Relaxed surfaces of Ba3Fe2O5Br2 (I213)

Miller indices refer to the conventional cell with roughly a = 10.0 Å. A slab's termination, or an adsorbate's site, needn't be the most stable one. Unless it was free, the lattice is the bulk crystal's, which may come from another functional.

A (211) slab (36 Ba, 24 Br, 24 Fe and 60 O atoms), relaxed in r2SCAN+rVV10+U with the first 52 atoms held:
144
Lattice="14.2098 0 0 0 17.4034 0 0 0 27.7925" pbc="T T F"
Fe 1.346 3.45 11.688
Fe 1.346 12.152 11.688
Br 10.657 4.69 12.002
Br 10.657 13.392 12.002
O 7.911 0.658 12.497
O 7.911 9.36 12.497
Ba 12.434 2.008 12.726
Ba 12.434 10.71 12.726
O 10.815 8.637 12.871
O 10.815 17.339 12.871
O 3.552 8.637 13.145
O 3.552 17.339 13.145
Ba 1.776 6.694 13.199
Ba 1.776 15.395 13.199
Ba 7.788 3.793 13.357
Br 4.384 4.69 13.443
Ba 7.788 12.495 13.357
Br 4.384 13.392 13.443
O 0.97 3.559 13.523
O 0.97 12.26 13.523
Ba 6.012 7.809 13.594
Ba 6.012 16.511 13.594
Fe 9.312 0.549 13.739
Fe 9.312 9.251 13.739
Ba 11.751 6.694 14.382
Ba 11.751 15.395 14.382
O 9.687 2.242 14.453
O 9.687 10.944 14.453
Ba 2.869 2.008 14.619
Ba 2.869 10.71 14.619
O 12.434 3.559 14.919
O 6.947 5.737 14.922
O 12.434 12.26 14.919
O 6.947 14.438 14.922
Br 0 0.431 15.014
Fe 0 4.153 15.014
O 0 5.995 15.014
Br 0 9.133 15.014
Fe 0 12.855 15.014
O 0 14.696 15.014
O 8.881 8.044 15.108
O 8.881 16.745 15.108
Br 6.273 1.79 15.494
Fe 10.657 3.45 15.511
O 9.851 5.143 15.479
Br 6.273 10.492 15.494
Fe 10.657 12.152 15.511
O 9.851 13.845 15.479
Fe 8.451 6.35 15.79
Fe 8.451 15.052 15.79
Br 3.552 7.591 16.104
Br 3.552 16.293 16.104
Br 3.518 1.82 7.765
Br 3.518 10.521 7.765
O 0.826 6.712 8.822
Ba 5.476 8.062 8.79
O 0.826 15.413 8.822
Ba 5.476 16.764 8.79
Br 11.588 1.772 8.971
Br 11.588 10.474 8.971
O 10.672 5.741 9.071
O 3.97 5.917 9.119
O 10.672 14.443 9.071
O 3.97 14.619 9.119
Ba 9.125 3.924 9.209
Ba 9.125 12.626 9.209
O 7.805 0.4 9.379
Ba 0.771 0.784 9.365
O 7.805 9.101 9.379
Ba 0.771 9.485 9.365
Ba 13.032 5.056 9.483
Ba 13.032 13.758 9.483
Fe 2.336 6.355 9.638
Fe 2.336 15.057 9.638
Ba 4.659 3.717 10.299
Ba 9.935 7.837 10.312
Ba 4.659 12.419 10.299
Ba 9.935 16.539 10.312
O 2.652 8.03 10.368
O 2.652 16.732 10.368
O 14.062 2.847 10.799
O 14.062 11.548 10.799
O 5.322 0.816 10.878
Fe 7.183 1.265 10.871
O 7.235 3.12 10.851
Br 7.096 6.183 10.933
O 5.322 9.517 10.878
Fe 7.183 9.967 10.871
O 7.235 11.821 10.851
Br 7.096 14.884 10.933
O 1.927 5.109 10.953
O 1.927 13.811 10.953
O 2.682 2.195 11.35
O 2.682 10.897 11.35
Fe 3.572 0.564 11.44
Fe 3.572 9.265 11.44
Br 13.382 7.622 11.512
Br 13.382 16.323 11.512
O 0.778 3.592 16.636
O 0.778 12.293 16.636
Ba 5.283 4.88 16.771
Ba 5.283 13.582 16.771
O 3.688 2.907 16.917
O 3.688 11.609 16.917
Ba 8.857 0.927 17.254
O 10.659 2.839 17.276
Ba 8.857 9.629 17.254
O 10.659 11.541 17.276
Ba 0.498 6.561 17.513
Br 11.494 7.715 17.537
Ba 0.498 15.263 17.513
Br 11.494 16.417 17.537
O 8.183 6.504 17.648
O 8.183 15.206 17.648
Ba 13.171 2.006 17.691
Ba 13.171 10.708 17.691
Fe 2.218 3.526 17.87
Fe 2.218 12.228 17.87
Ba 10.09 4.919 18.5
O 2.558 5.25 18.453
Ba 10.09 13.62 18.5
O 2.558 13.952 18.453
Ba 4.69 1.167 18.582
Ba 4.69 9.869 18.582
O 0.119 0.03 18.826
O 0.119 8.732 18.826
O 7.038 0.189 18.906
Fe 6.966 7.127 18.877
O 7.038 8.89 18.906
Fe 6.966 15.829 18.877
O 5.352 6.37 18.959
O 5.352 15.071 18.959
Br 7.278 3.464 19.07
Br 7.278 12.165 19.07
O 2.075 2.235 19.199
O 2.075 10.937 19.199
Fe 3.534 6.528 19.369
Fe 3.534 15.23 19.369
Fe 1.55 0.583 19.706
Br 13.043 4.588 19.668
Fe 1.55 9.285 19.706
Br 13.043 13.29 19.668
O 3.025 8.241 19.903
O 3.025 16.943 19.903

A (321) slab (48 Ba, 32 Br, 32 Fe and 80 O atoms, net moment 0.4 μB), relaxed in r2SCAN+rVV10+U with the first 72 atoms held:
192
Lattice="17.4034 0 0 -5.8011 21.7058 0 0 0 27.6727" pbc="T T F"
Ba 2.008 2.862 11.665
Ba 10.71 2.862 11.665
Ba 2.008 12.612 11.716
Ba 10.71 12.612 11.716
Fe 0.549 6.119 12.07
Fe 9.251 6.119 12.07
O 2.242 5.886 12.842
O 10.944 5.886 12.842
O 5.737 8.665 12.785
O 14.438 8.665 12.785
Ba 0.893 21.169 12.801
Ba 9.594 21.169 12.801
O 3.559 0.316 12.966
O 12.26 0.316 12.966
O 2.836 19.415 13.083
O 11.538 19.415 13.083
Ba 6.694 3.846 13.162
Ba 15.395 3.846 13.162
Br 1.79 9.435 13.219
Br 10.492 9.435 13.219
O -0.658 6.801 13.333
O 8.044 6.801 13.333
Br -1.111 12.222 13.304
Br 7.591 12.222 13.304
O 3.559 15.012 13.271
O 12.26 15.012 13.271
Br -1.111 18.654 13.533
Br 7.591 18.654 13.533
O 3.559 3.277 13.818
O 12.26 3.277 13.818
O 5.143 5.918 13.88
O 13.845 5.918 13.88
Fe 6.35 7.353 13.921
Fe 15.052 7.353 13.921
Ba 2.008 17.085 13.989
Ba 10.71 17.085 13.989
Fe 3.45 5.133 14.064
Fe 12.152 5.133 14.064
Ba -2.008 15.296 14.092
Ba 6.694 15.296 14.092
Br 0.431 1.55 14.247
Fe 4.153 1.55 14.247
O 5.995 1.55 14.247
Br 9.133 1.55 14.247
Fe 12.855 1.55 14.247
O 14.696 1.55 14.247
O 2.836 12.231 14.187
O 11.538 12.231 14.187
Ba 4.909 10.614 14.35
Ba 13.61 10.614 14.35
Ba -3.793 20.364 14.402
Ba 4.909 20.364 14.402
Fe 3.45 13.872 14.755
Fe 12.152 13.872 14.755
Ba 0.893 7.215 15.486
Ba 9.594 7.215 15.486
O -3.559 13.638 15.528
O 5.143 13.638 15.528
O -0.064 16.417 15.47
O 8.637 16.417 15.47
O 6.459 8.068 15.652
O 15.161 8.068 15.652
O 2.836 5.461 15.769
O 11.538 5.461 15.769
Ba 0.893 11.598 15.848
Ba 9.594 11.598 15.848
Br -4.011 17.187 15.904
Br 4.69 17.187 15.904
O 3.559 1.059 15.956
O 12.26 1.059 15.956
Br 1.79 19.974 15.989
Br 10.492 19.974 15.989
Br -4.01 18.27 7.722
Br 4.709 18.276 7.767
O 0.969 21.195 8.186
Ba 3.616 21.251 8.815
Ba 5.256 1.234 8.866
Ba -4.733 21.212 8.943
O 0.017 18.092 9.138
Ba 10.952 16.53 9.151
Ba 2.181 16.694 9.199
O 8.739 17.963 9.16
Fe 0.559 19.834 9.373
Fe 9.148 19.599 9.7
O 2.914 0.869 9.965
O 10.941 19.703 10.122
O 11.155 0.809 10.171
Ba -1.827 13.176 10.249
Ba 6.851 13.187 10.242
O 3.223 14.469 10.233
O 11.983 14.484 10.232
O 2.239 19.643 10.224
Br 4.676 4.411 10.33
Br 16.531 1.495 10.455
Br 13.379 4.594 10.508
O -0.06 11.642 10.483
O 8.65 11.666 10.467
Ba -2.054 17.698 10.452
Ba 6.497 17.656 10.511
Br 4.663 10.776 10.555
Br 13.368 10.8 10.551
O -0.65 20.777 10.588
Br 7.725 1.741 10.689
O 7.973 20.559 10.673
O 0.971 7.406 10.884
O 9.611 7.399 10.935
O -3.617 19.953 11.051
Ba -0.766 9.371 11.235
O 3.735 17.197 11.21
O 12.396 17.227 11.189
O 5.162 19.831 11.231
Fe -2.319 21.314 11.235
Fe 6.289 21.339 11.192
Ba 7.929 9.434 11.264
Ba 3.601 7.525 11.397
Fe 3.5 19.03 11.44
Fe 12.168 19.045 11.413
Ba 12.411 7.522 11.474
O -2.682 15.343 11.534
O 6.004 15.285 11.539
Fe 4.142 15.361 11.523
Fe 12.872 15.4 11.539
Br 9.078 15.514 11.645
Br 0.366 15.507 11.668
O 0.063 4.422 11.833
O 8.733 4.479 11.862
O 2.214 14.51 16.017
O 10.936 14.516 16.032
Br -1.001 4.718 16.249
Br 7.716 4.661 16.21
O 6.453 11.039 16.378
Ba 1.997 3.093 16.631
Ba 10.768 3.133 16.622
O 0.282 9.321 16.639
O -2.298 10.999 16.613
Fe 0.552 15.096 16.573
Fe 9.248 15.083 16.576
O 8.832 9.335 16.694
O 8.049 13.638 16.716
O -0.703 13.684 16.739
Ba 6.618 1.509 16.769
Ba 15.256 1.593 16.782
Br 11.922 9.216 16.754
Fe -2.402 12.853 16.759
Fe 6.298 12.853 16.769
O -2.898 19.975 16.806
O 5.824 19.98 16.822
Ba 5.031 6.216 16.917
Fe -1.536 9.238 16.944
Fe 7.062 9.355 16.88
Ba 7.777 18.39 16.933
Ba -0.927 18.391 16.964
Ba 13.742 6.517 17.102
Fe -2.277 21.603 17.457
Fe 6.433 21.615 17.46
O 0.063 2.111 17.985
O 8.796 2.125 17.972
O -0.542 21.361 18.077
O 8.17 21.405 18.088
Ba 3.787 14.839 18.187
Ba 12.472 14.907 18.179
O 14.914 8.636 18.406
O 9.473 15.637 18.373
O 0.726 15.712 18.355
Br 4.599 3.499 18.536
O -2.975 13.092 18.537
O 5.789 13.34 18.461
Br 13.305 3.608 18.579
Ba -4.649 19.277 18.622
Ba 4.138 19.286 18.651
O 2.253 0.226 18.775
O 10.979 0.223 18.799
Br 5.932 8.599 18.951
Ba 13.665 10.6 18.955
Br 1.834 12.257 19.037
O 9.351 18.736 19.038
Fe 0.606 0.878 19.124
Fe 9.33 0.886 19.107
O 0.567 18.723 19.14
Fe 0.745 20.576 19.133
Fe 9.451 20.594 19.123
Br 10.712 12.241 19.168
Fe 1.365 17.134 19.333
Fe 10.013 17.102 19.346
Ba -0.808 13.974 19.432
O 3.121 17.043 19.419
Ba 7.858 13.901 19.469
O 11.777 17.024 19.453
O 2.446 21.186 19.542
Br -2.341 16.787 19.577
O 11.143 21.182 19.602
Br 6.497 16.841 19.654
